Relaxed structures from a DFT study of Cr(CO)6 adsorbed on bare Ru(0001)

They can include metastable forms and reference structures, such as a clean host or a free molecule. Learned potentials proposed many of the starting structures, and made any amorphous part.

A slab (C6CrO6Ru64), relaxed in r2SCAN+rVV10 with the first 32 atoms held:
77
Lattice="10.788 0 0 -5.394 9.3427 0 0 0 27" pbc="T T F"
Ru 0 1.557 5
Ru 2.697 1.557 5
Ru 5.394 1.557 5
Ru 8.091 1.557 5
Ru -1.349 3.893 5
Ru 1.349 3.893 5
Ru 4.045 3.893 5
Ru 6.743 3.893 5
Ru -2.697 6.229 5
Ru 0 6.229 5
Ru 2.697 6.229 5
Ru 5.394 6.229 5
Ru -4.045 8.564 5
Ru -1.349 8.564 5
Ru 1.349 8.564 5
Ru 4.045 8.564 5
Ru 1.349 0.779 7.126
Ru 4.045 0.779 7.126
Ru 6.743 0.779 7.126
Ru 9.44 0.779 7.126
Ru 0 3.114 7.126
Ru 2.697 3.114 7.126
Ru 5.394 3.114 7.126
Ru 8.091 3.114 7.126
Ru -1.349 5.45 7.126
Ru 1.349 5.45 7.126
Ru 4.045 5.45 7.126
Ru 6.743 5.45 7.126
Ru -2.697 7.786 7.126
Ru 0 7.786 7.126
Ru 2.697 7.786 7.126
Ru 5.394 7.786 7.126
Ru 8.102 1.552 9.249
Ru -1.339 3.886 9.249
Ru 1.349 3.889 9.239
Ru 4.062 3.891 9.24
Ru 6.751 3.888 9.248
Ru 0.005 6.216 9.24
Ru 2.706 6.223 9.219
Ru 5.404 6.216 9.24
Ru 1.362 8.567 9.24
Ru 4.049 8.566 9.239
Ru 0.018 1.547 9.251
Ru 2.706 1.521 9.255
Ru 5.393 1.549 9.253
Ru -2.69 6.234 9.253
Ru -4.01 8.575 9.254
Ru -1.37 8.577 9.253
Ru 6.776 0.801 11.282
Ru 9.419 0.796 11.283
Ru -0.025 3.123 11.283
Ru 5.435 3.126 11.285
Ru 8.097 3.111 11.289
Ru 2.703 3.178 11.28
Ru -1.351 5.41 11.282
Ru 1.349 5.446 11.264
Ru 4.05 5.448 11.266
Ru 6.753 5.41 11.285
Ru 5.343 7.749 11.281
Ru 0.056 7.754 11.277
Ru 2.701 7.787 11.265
Ru 1.313 0.8 11.496
Ru 4.091 0.803 11.494
Ru -2.695 7.734 11.496
C 2.717 1.794 12.913
C -4.238 8.426 12.916
C -1.13 8.435 12.92
O 2.713 2.96 13.37
O 5.539 7.847 13.372
O -0.12 7.853 13.374
Cr -2.687 9.339 13.749
C 1.385 0.763 14.864
C 4.02 0.762 14.875
C -2.689 7.832 14.893
O 0.576 1.231 15.514
O 4.823 1.23 15.534
O -2.69 6.915 15.568

A slab (C6CrO6Ru64), relaxed in r2SCAN+rVV10 with the first 32 atoms held:
77
Lattice="10.788 0 0 -5.394 9.3427 0 0 0 27" pbc="T T F"
Ru 0 1.557 5
Ru 2.697 1.557 5
Ru 5.394 1.557 5
Ru 8.091 1.557 5
Ru -1.349 3.893 5
Ru 1.349 3.893 5
Ru 4.045 3.893 5
Ru 6.743 3.893 5
Ru -2.697 6.229 5
Ru 0 6.229 5
Ru 2.697 6.229 5
Ru 5.394 6.229 5
Ru -4.045 8.564 5
Ru -1.349 8.564 5
Ru 1.349 8.564 5
Ru 4.045 8.564 5
Ru 1.349 0.779 7.126
Ru 4.045 0.779 7.126
Ru 6.743 0.779 7.126
Ru 9.44 0.779 7.126
Ru 0 3.114 7.126
Ru 2.697 3.114 7.126
Ru 5.394 3.114 7.126
Ru 8.091 3.114 7.126
Ru -1.349 5.45 7.126
Ru 1.349 5.45 7.126
Ru 4.045 5.45 7.126
Ru 6.743 5.45 7.126
Ru -2.697 7.786 7.126
Ru 0 7.786 7.126
Ru 2.697 7.786 7.126
Ru 5.394 7.786 7.126
Ru 0 1.55 9.233
Ru 2.72 1.548 9.244
Ru 5.392 1.561 9.247
Ru 8.1 1.564 9.233
Ru -1.335 3.881 9.234
Ru 1.364 3.887 9.242
Ru 6.748 3.894 9.243
Ru -2.694 6.24 9.243
Ru 0.016 6.229 9.245
Ru 2.695 6.23 9.25
Ru -4.039 8.547 9.246
Ru 1.344 8.551 9.244
Ru 4.051 8.554 9.243
Ru 4.056 3.878 9.251
Ru 5.412 6.231 9.252
Ru -1.341 8.559 9.268
Ru 1.306 0.797 11.289
Ru 6.79 0.808 11.289
Ru 9.452 0.789 11.26
Ru -0.009 3.115 11.261
Ru 8.101 3.098 11.262
Ru 2.716 3.155 11.285
Ru 5.39 3.15 11.292
Ru -1.342 5.393 11.288
Ru 1.386 5.439 11.287
Ru 6.704 5.436 11.289
Ru 4.047 5.451 11.287
Ru 2.727 7.754 11.285
Ru 5.37 7.758 11.292
Ru 4.051 0.802 11.467
Ru -2.713 7.773 11.466
Ru 0.023 7.771 11.471
C 2.732 0.558 12.989
C -1.825 6.758 12.985
C 0.464 9.046 12.989
O 6.87 0.284 13.397
O 1.721 1.135 13.4
O -1.82 5.594 13.397
Cr -1.343 8.566 13.739
C 4.495 0.67 14.866
C -0.318 7.462 14.874
C -2.824 8.226 14.858
O 4.773 1.553 15.531
O 0.305 6.784 15.544
O -3.731 8.024 15.516

A slab (C6CrO6Ru64), relaxed in r2SCAN+rVV10 with the first 32 atoms held:
77
Lattice="10.788 0 0 -5.394 9.3427 0 0 0 27" pbc="T T F"
Ru 0 1.557 5
Ru 2.697 1.557 5
Ru 5.394 1.557 5
Ru 8.091 1.557 5
Ru -1.349 3.893 5
Ru 1.349 3.893 5
Ru 4.045 3.893 5
Ru 6.743 3.893 5
Ru -2.697 6.229 5
Ru 0 6.229 5
Ru 2.697 6.229 5
Ru 5.394 6.229 5
Ru -4.045 8.564 5
Ru -1.349 8.564 5
Ru 1.349 8.564 5
Ru 4.045 8.564 5
Ru 1.349 0.779 7.126
Ru 4.045 0.779 7.126
Ru 6.743 0.779 7.126
Ru 9.44 0.779 7.126
Ru 0 3.114 7.126
Ru 2.697 3.114 7.126
Ru 5.394 3.114 7.126
Ru 8.091 3.114 7.126
Ru -1.349 5.45 7.126
Ru 1.349 5.45 7.126
Ru 4.045 5.45 7.126
Ru 6.743 5.45 7.126
Ru -2.697 7.786 7.126
Ru 0 7.786 7.126
Ru 2.697 7.786 7.126
Ru 5.394 7.786 7.126
Ru 8.106 1.544 9.22
Ru 0.002 1.561 9.234
Ru 5.406 1.553 9.218
Ru -1.336 3.884 9.247
Ru 6.733 3.885 9.22
Ru -2.681 6.226 9.244
Ru 2.7 6.206 9.246
Ru 5.401 6.227 9.25
Ru 4.051 8.548 9.24
Ru -1.328 8.563 9.243
Ru 2.711 1.558 9.251
Ru 1.333 3.884 9.269
Ru 4.053 3.891 9.258
Ru 0.018 6.233 9.253
Ru -4.037 8.556 9.25
Ru 1.357 8.578 9.262
Ru 1.419 0.75 11.297
Ru 4.088 0.778 11.281
Ru 2.732 3.135 11.291
Ru 5.387 3.106 11.287
Ru 8.049 3.175 11.346
Ru 1.361 5.427 11.291
Ru 4.05 5.441 11.289
Ru -1.329 5.497 11.322
Ru 6.714 5.473 11.268
Ru 2.702 7.729 11.312
Ru 5.421 7.746 11.28
Ru -2.692 7.785 11.272
Ru -0.018 7.803 11.295
Ru 9.471 0.747 11.396
Ru 6.782 0.857 11.414
Ru 0.016 3.118 11.434
C 7.927 0.061 12.841
C 0.056 1.54 12.81
C -2.052 3.96 13.034
O 1.036 1.026 13.393
O -1.902 5.106 13.441
O 2.514 8.325 13.443
Cr 8.916 2.03 13.636
C 7.327 2.312 14.595
C -0.83 3.016 14.807
C 9.363 0.716 14.91
O 6.371 2.504 15.192
O -0.176 3.614 15.528
O 4.273 9.315 15.717

A slab (C6CrO6Ru64), relaxed in r2SCAN+rVV10 with the first 32 atoms held:
77
Lattice="10.788 0 0 -5.394 9.3427 0 0 0 27" pbc="T T F"
Ru 0 1.557 5
Ru 2.697 1.557 5
Ru 5.394 1.557 5
Ru 8.091 1.557 5
Ru -1.349 3.893 5
Ru 1.349 3.893 5
Ru 4.045 3.893 5
Ru 6.743 3.893 5
Ru -2.697 6.229 5
Ru 0 6.229 5
Ru 2.697 6.229 5
Ru 5.394 6.229 5
Ru -4.045 8.564 5
Ru -1.349 8.564 5
Ru 1.349 8.564 5
Ru 4.045 8.564 5
Ru 1.349 0.779 7.126
Ru 4.045 0.779 7.126
Ru 6.743 0.779 7.126
Ru 9.44 0.779 7.126
Ru 0 3.114 7.126
Ru 2.697 3.114 7.126
Ru 5.394 3.114 7.126
Ru 8.091 3.114 7.126
Ru -1.349 5.45 7.126
Ru 1.349 5.45 7.126
Ru 4.045 5.45 7.126
Ru 6.743 5.45 7.126
Ru -2.697 7.786 7.126
Ru 0 7.786 7.126
Ru 2.697 7.786 7.126
Ru 5.394 7.786 7.126
Ru -0.005 1.561 9.216
Ru 2.716 1.557 9.228
Ru 5.387 1.551 9.243
Ru -1.343 3.887 9.23
Ru 1.358 3.885 9.243
Ru 4.055 3.887 9.233
Ru 6.753 3.897 9.24
Ru -4.037 8.54 9.206
Ru 1.36 8.549 9.242
Ru 8.11 1.552 9.25
Ru -2.692 6.218 9.255
Ru 0.015 6.221 9.264
Ru 2.704 6.224 9.261
Ru 5.399 6.221 9.268
Ru -1.336 8.548 9.254
Ru 4.05 8.549 9.256
Ru 1.348 0.768 11.281
Ru 4.056 0.751 11.299
Ru 6.743 0.783 11.282
Ru 9.417 0.77 11.286
Ru 5.458 3.082 11.34
Ru 8.02 3.077 11.348
Ru -1.359 5.515 11.322
Ru 1.357 5.478 11.344
Ru 4.05 5.501 11.325
Ru 6.755 5.46 11.28
Ru -2.671 7.768 11.268
Ru 0.014 7.8 11.293
Ru 2.683 7.799 11.292
Ru 5.415 7.782 11.326
Ru 0.026 3.102 11.426
Ru 2.669 3.089 11.45
C -1.408 3.834 12.713
C 4.138 3.818 12.725
C 1.375 3.69 13.229
C -4.573 9.317 13.296
Cr 1.323 1.796 13.427
O 1.349 4.892 13.456
O 5.77 8.213 13.498
O -1.562 4.189 13.837
O 4.258 4.213 13.84
C 2.718 1.66 14.678
C 0.074 1.877 14.818
O 3.572 1.556 15.43
O -0.687 1.88 15.669

A slab (C6CrO6Ru64), relaxed in rev-vdW-DF2 with the first 32 atoms held:
77
Lattice="10.8452 0 0 -5.4226 9.3922 0 0 0 27.1431" pbc="T T F"
Ru 0 1.565 5.026
Ru 2.711 1.565 5.026
Ru 5.423 1.565 5.026
Ru 8.134 1.565 5.026
Ru -1.356 3.914 5.026
Ru 1.356 3.914 5.026
Ru 4.066 3.914 5.026
Ru 6.779 3.914 5.026
Ru -2.711 6.262 5.026
Ru 0 6.262 5.026
Ru 2.711 6.262 5.026
Ru 5.423 6.262 5.026
Ru -4.066 8.609 5.026
Ru -1.356 8.609 5.026
Ru 1.356 8.609 5.026
Ru 4.066 8.609 5.026
Ru 1.356 0.783 7.164
Ru 4.066 0.783 7.164
Ru 6.779 0.783 7.164
Ru 9.49 0.783 7.164
Ru 0 3.131 7.164
Ru 2.711 3.131 7.164
Ru 5.423 3.131 7.164
Ru 8.134 3.131 7.164
Ru -1.356 5.479 7.164
Ru 1.356 5.479 7.164
Ru 4.066 5.479 7.164
Ru 6.779 5.479 7.164
Ru -2.711 7.827 7.164
Ru 0 7.827 7.164
Ru 2.711 7.827 7.164
Ru 5.423 7.827 7.164
Ru 2.719 1.529 9.304
Ru 0.017 1.556 9.298
Ru 5.42 1.557 9.301
Ru 8.143 1.56 9.296
Ru -1.346 3.908 9.296
Ru 1.354 3.912 9.287
Ru 4.082 3.912 9.288
Ru 6.785 3.91 9.295
Ru 0.004 6.248 9.288
Ru 5.431 6.249 9.288
Ru -2.705 6.268 9.301
Ru 2.72 6.257 9.267
Ru -4.031 8.621 9.304
Ru -1.38 8.624 9.303
Ru 1.369 8.613 9.288
Ru 4.068 8.612 9.287
Ru 6.811 0.807 11.343
Ru 9.469 0.802 11.344
Ru -0.027 3.14 11.344
Ru 5.463 3.142 11.346
Ru 8.139 3.128 11.349
Ru 2.716 3.196 11.34
Ru -1.36 5.439 11.343
Ru 6.789 5.438 11.345
Ru 1.358 5.477 11.326
Ru 4.068 5.478 11.328
Ru 0.058 7.794 11.337
Ru 2.715 7.826 11.326
Ru 5.368 7.79 11.34
Ru 1.317 0.805 11.558
Ru 4.113 0.808 11.555
Ru -2.71 7.774 11.556
C 2.72 1.8 12.973
C -4.256 8.465 12.974
C -1.133 8.491 12.978
O 2.715 2.972 13.438
O -0.118 7.907 13.44
O 5.573 7.882 13.438
Cr -2.702 9.387 13.811
C 1.394 0.741 14.943
C 4.021 0.769 14.952
C -2.688 7.874 14.955
O 0.584 1.193 15.618
O 4.814 1.243 15.634
O -2.676 6.952 15.637

A slab (C6CrO6Ru64), relaxed in vdW-DF2 with the first 32 atoms held:
77
Lattice="11.1785 0 0 -5.5893 9.6809 0 0 0 27.9774" pbc="T T F"
Ru 0 1.613 5.181
Ru 2.795 1.613 5.181
Ru 5.589 1.613 5.181
Ru 8.384 1.613 5.181
Ru -1.398 4.034 5.181
Ru 1.398 4.034 5.181
Ru 4.191 4.034 5.181
Ru 6.987 4.034 5.181
Ru -2.795 6.455 5.181
Ru 0 6.455 5.181
Ru 2.795 6.455 5.181
Ru 5.589 6.455 5.181
Ru -4.191 8.874 5.181
Ru -1.398 8.874 5.181
Ru 1.398 8.874 5.181
Ru 4.191 8.874 5.181
Ru 1.398 0.807 7.384
Ru 4.191 0.807 7.384
Ru 6.987 0.807 7.384
Ru 9.782 0.807 7.384
Ru 0 3.227 7.384
Ru 2.795 3.227 7.384
Ru 5.589 3.227 7.384
Ru 8.384 3.227 7.384
Ru -1.398 5.647 7.384
Ru 1.398 5.647 7.384
Ru 4.191 5.647 7.384
Ru 6.987 5.647 7.384
Ru -2.795 8.068 7.384
Ru 0 8.068 7.384
Ru 2.795 8.068 7.384
Ru 5.589 8.068 7.384
Ru 0.019 1.602 9.585
Ru 2.807 1.579 9.588
Ru 5.585 1.604 9.587
Ru 8.387 1.608 9.581
Ru -1.386 4.024 9.581
Ru 1.397 4.028 9.574
Ru 4.203 4.038 9.571
Ru 6.995 4.036 9.579
Ru 0.009 6.441 9.569
Ru 2.802 6.45 9.551
Ru 5.601 6.445 9.575
Ru -2.789 6.465 9.588
Ru -4.16 8.889 9.584
Ru -1.424 8.884 9.587
Ru 1.407 8.88 9.576
Ru 4.189 8.872 9.57
Ru 7 0.827 11.691
Ru 9.741 0.826 11.68
Ru -0.016 3.222 11.689
Ru 8.388 3.224 11.693
Ru 2.799 3.294 11.689
Ru 5.64 3.255 11.681
Ru -1.392 5.592 11.678
Ru 1.404 5.638 11.669
Ru 7.002 5.625 11.691
Ru 4.196 5.657 11.671
Ru 0.057 8.034 11.683
Ru 5.536 8.032 11.687
Ru 2.787 8.061 11.669
Ru 1.33 0.808 11.91
Ru 4.234 0.867 11.908
Ru -2.76 8.004 11.912
C 3.178 1.834 13.481
C -1.386 8.427 13.489
C -4.553 9.068 13.481
O 3.144 3.008 13.876
O -0.352 7.868 13.877
O 5.621 8.456 13.872
Cr -2.786 9.676 14.335
C 4.306 0.466 15.498
C 1.649 1.064 15.498
C -3.132 8.152 15.512
O 5.199 0.74 16.165
O 0.965 1.699 16.167
O -3.342 7.248 16.187

A slab (C6CrO6Ru64), relaxed in rev-vdW-DF2 with the first 32 atoms held:
77
Lattice="10.8452 0 0 -5.4226 9.3922 0 0 0 27.1431" pbc="T T F"
Ru 0 1.565 5.026
Ru 2.711 1.565 5.026
Ru 5.423 1.565 5.026
Ru 8.134 1.565 5.026
Ru -1.356 3.914 5.026
Ru 1.356 3.914 5.026
Ru 4.066 3.914 5.026
Ru 6.779 3.914 5.026
Ru -2.711 6.262 5.026
Ru 0 6.262 5.026
Ru 2.711 6.262 5.026
Ru 5.423 6.262 5.026
Ru -4.066 8.609 5.026
Ru -1.356 8.609 5.026
Ru 1.356 8.609 5.026
Ru 4.066 8.609 5.026
Ru 1.356 0.783 7.164
Ru 4.066 0.783 7.164
Ru 6.779 0.783 7.164
Ru 9.49 0.783 7.164
Ru 0 3.131 7.164
Ru 2.711 3.131 7.164
Ru 5.423 3.131 7.164
Ru 8.134 3.131 7.164
Ru -1.356 5.479 7.164
Ru 1.356 5.479 7.164
Ru 4.066 5.479 7.164
Ru 6.779 5.479 7.164
Ru -2.711 7.827 7.164
Ru 0 7.827 7.164
Ru 2.711 7.827 7.164
Ru 5.423 7.827 7.164
Ru -0.006 1.572 9.264
Ru 2.728 1.567 9.277
Ru 5.415 1.558 9.29
Ru 8.151 1.56 9.296
Ru -1.349 3.908 9.28
Ru 1.364 3.907 9.296
Ru 4.076 3.909 9.283
Ru 6.788 3.92 9.29
Ru -2.704 6.252 9.297
Ru 0.012 6.254 9.309
Ru 2.719 6.258 9.303
Ru 5.424 6.254 9.311
Ru -4.058 8.584 9.255
Ru -1.345 8.597 9.302
Ru 1.367 8.596 9.29
Ru 4.071 8.597 9.303
Ru 1.352 0.773 11.334
Ru 6.777 0.787 11.341
Ru 9.465 0.777 11.347
Ru 6.79 5.49 11.339
Ru -2.682 7.803 11.33
Ru 4.073 0.759 11.366
Ru 5.479 3.101 11.398
Ru 8.074 3.098 11.403
Ru -1.369 5.536 11.386
Ru 1.364 5.511 11.404
Ru 4.073 5.525 11.388
Ru 0.012 7.841 11.354
Ru 2.7 7.837 11.353
Ru 5.441 7.819 11.386
Ru 0.023 3.113 11.495
Ru 2.695 3.109 11.512
C -1.415 3.884 12.793
C 4.188 3.888 12.806
C 1.401 3.701 13.272
C -4.591 9.375 13.362
Cr 1.375 1.797 13.491
O 1.365 4.909 13.52
O 5.789 8.272 13.567
O -1.588 4.132 13.949
O 4.315 4.159 13.962
C 2.784 1.636 14.735
C 0.176 1.905 14.934
O 3.634 1.512 15.501
O -0.543 1.929 15.83

A slab (C6CrO6Ru64), relaxed in vdW-DF2 with the first 32 atoms held:
77
Lattice="11.1785 0 0 -5.5893 9.6809 0 0 0 27.9774" pbc="T T F"
Ru 0 1.613 5.181
Ru 2.795 1.613 5.181
Ru 5.589 1.613 5.181
Ru 8.384 1.613 5.181
Ru -1.398 4.034 5.181
Ru 1.398 4.034 5.181
Ru 4.191 4.034 5.181
Ru 6.987 4.034 5.181
Ru -2.795 6.455 5.181
Ru 0 6.455 5.181
Ru 2.795 6.455 5.181
Ru 5.589 6.455 5.181
Ru -4.191 8.874 5.181
Ru -1.398 8.874 5.181
Ru 1.398 8.874 5.181
Ru 4.191 8.874 5.181
Ru 1.398 0.807 7.384
Ru 4.191 0.807 7.384
Ru 6.987 0.807 7.384
Ru 9.782 0.807 7.384
Ru 0 3.227 7.384
Ru 2.795 3.227 7.384
Ru 5.589 3.227 7.384
Ru 8.384 3.227 7.384
Ru -1.398 5.647 7.384
Ru 1.398 5.647 7.384
Ru 4.191 5.647 7.384
Ru 6.987 5.647 7.384
Ru -2.795 8.068 7.384
Ru 0 8.068 7.384
Ru 2.795 8.068 7.384
Ru 5.589 8.068 7.384
Ru -4.183 8.86 9.547
Ru -0.005 1.624 9.569
Ru 2.805 1.622 9.576
Ru 5.581 1.608 9.584
Ru 8.399 1.61 9.589
Ru -1.391 4.028 9.561
Ru 1.407 4.019 9.571
Ru 4.196 4.029 9.572
Ru 6.995 4.034 9.581
Ru -2.785 6.446 9.575
Ru 0.003 6.442 9.58
Ru 2.808 6.446 9.578
Ru 5.585 6.444 9.595
Ru -1.389 8.86 9.576
Ru 1.408 8.863 9.574
Ru 4.194 8.86 9.583
Ru 1.384 0.824 11.732
Ru 4.203 0.765 11.694
Ru 6.983 0.805 11.69
Ru 9.748 0.795 11.691
Ru -1.402 5.714 11.743
Ru 1.404 5.683 11.685
Ru 6.997 5.661 11.674
Ru -2.752 8.041 11.668
Ru 5.603 8.037 11.716
Ru 0.016 8.056 11.695
Ru 2.779 8.056 11.696
Ru 5.653 3.191 11.757
Ru 8.308 3.185 11.757
Ru 4.176 5.683 11.75
Ru 0.046 3.226 11.859
Ru 2.737 3.185 11.861
C 4.214 3.947 13.193
C -1.396 4.011 13.177
C -4.733 9.633 13.808
O 6.074 8.504 14.008
Cr 1.226 1.822 14.055
O -1.653 4.188 14.333
O 4.39 4.111 14.363
C 1.349 3.684 14.69
C 2.71 1.392 15.188
O 1.397 4.731 15.168
C -0.167 1.637 15.368
O 3.623 1.098 15.83
O 10.158 1.487 16.128
